Relaxed structures: Li2MgZnN2

In Li2MgZnN2, every Zn atom was replaced by Cd or Hg. Each began in the structure of Li2MgZnN2, and the atoms and the lattice relaxed within its symmetry.

Li2MgZnN2 (R3m), relaxed in BEEF-vdW (VASP):
{"group": "R3m", "cell": {"a": 3.522, "c": 17.197}, "sites": [["Li", "3a", 0, 0, 0.0002], ["Li", "3a", 0, 0, 0.5091], ["Mg", "3a", 0, 0, 0.7563], ["N", "3a", 0, 0, 0.1294], ["N", "3a", 0, 0, 0.6312], ["Zn", "3a", 0, 0, 0.2536]]}

Li2MgZnN2 (R3m), relaxed in optB88-vdW (SIESTA):
{"group": "R3m", "cell": {"a": 3.519, "c": 17.238}, "sites": [["Li", "3a", 0, 0, 0], ["Li", "3a", 0, 0, 0.4909], ["Mg", "3a", 0, 0, 0.2436], ["N", "3a", 0, 0, 0.3693], ["N", "3a", 0, 0, 0.87], ["Zn", "3a", 0, 0, 0.7464]]}

Li2MgCdN2 (R3m), relaxed in BEEF-vdW (VASP):
{"group": "R3m", "cell": {"a": 3.617, "c": 18.743}, "sites": [["Cd", "3a", 0, 0, 0.7467], ["Li", "3a", 0, 0, 0.5009], ["Li", "3a", 0, 0, 0.9953], ["Mg", "3a", 0, 0, 0.2451], ["N", "3a", 0, 0, 0.3572], ["N", "3a", 0, 0, 0.875]]}

Li2MgCdN2 (R3m), relaxed in optB88-vdW (SIESTA):
{"group": "R3m", "cell": {"a": 3.645, "c": 18.436}, "sites": [["Cd", "3a", 0, 0, 0.2536], ["Li", "3a", 0, 0, 0.0051], ["Li", "3a", 0, 0, 0.5016], ["Mg", "3a", 0, 0, 0.755], ["N", "3a", 0, 0, 0.1246], ["N", "3a", 0, 0, 0.6399]]}

Li2MgHgN2 (R3m), relaxed in BEEF-vdW (VASP):
{"group": "R3m", "cell": {"a": 3.587, "c": 19.78}, "sites": [["Hg", "3a", 0, 0, 0.2496], ["Li", "3a", 0, 0, 0.0015], ["Li", "3a", 0, 0, 0.4974], ["Mg", "3a", 0, 0, 0.7556], ["N", "3a", 0, 0, 0.1255], ["N", "3a", 0, 0, 0.6501]]}

Li2MgHgN2 (R3m), relaxed in optB88-vdW (SIESTA):
{"group": "R3m", "cell": {"a": 3.628, "c": 19.188}, "sites": [["Hg", "3a", 0, 0, 0.7495], ["Li", "3a", 0, 0, 0.4991], ["Li", "3a", 0, 0, 0.9982], ["Mg", "3a", 0, 0, 0.2442], ["N", "3a", 0, 0, 0.3538], ["N", "3a", 0, 0, 0.8754]]}

Li2MgCdN2 (R3m), held on the lattice of Li2MgZnN2, relaxed in BEEF-vdW (VASP):
{"group": "R3m", "cell": {"a": 3.523, "c": 17.197}, "sites": [["Cd", "3a", 0, 0, 0.2533], ["Li", "3a", 0, 0, 0.0057], ["Li", "3a", 0, 0, 0.5026], ["Mg", "3a", 0, 0, 0.756], ["N", "3a", 0, 0, 0.1227], ["N", "3a", 0, 0, 0.6394]]}

Li2MgCdN2 (R3m), held on the lattice of Li2MgZnN2, relaxed in optB88-vdW (SIESTA):
{"group": "R3m", "cell": {"a": 3.519, "c": 17.238}, "sites": [["Cd", "3a", 0, 0, 0.7467], ["Li", "3a", 0, 0, 0.4972], ["Li", "3a", 0, 0, 0.9945], ["Mg", "3a", 0, 0, 0.244], ["N", "3a", 0, 0, 0.3612], ["N", "3a", 0, 0, 0.8767]]}
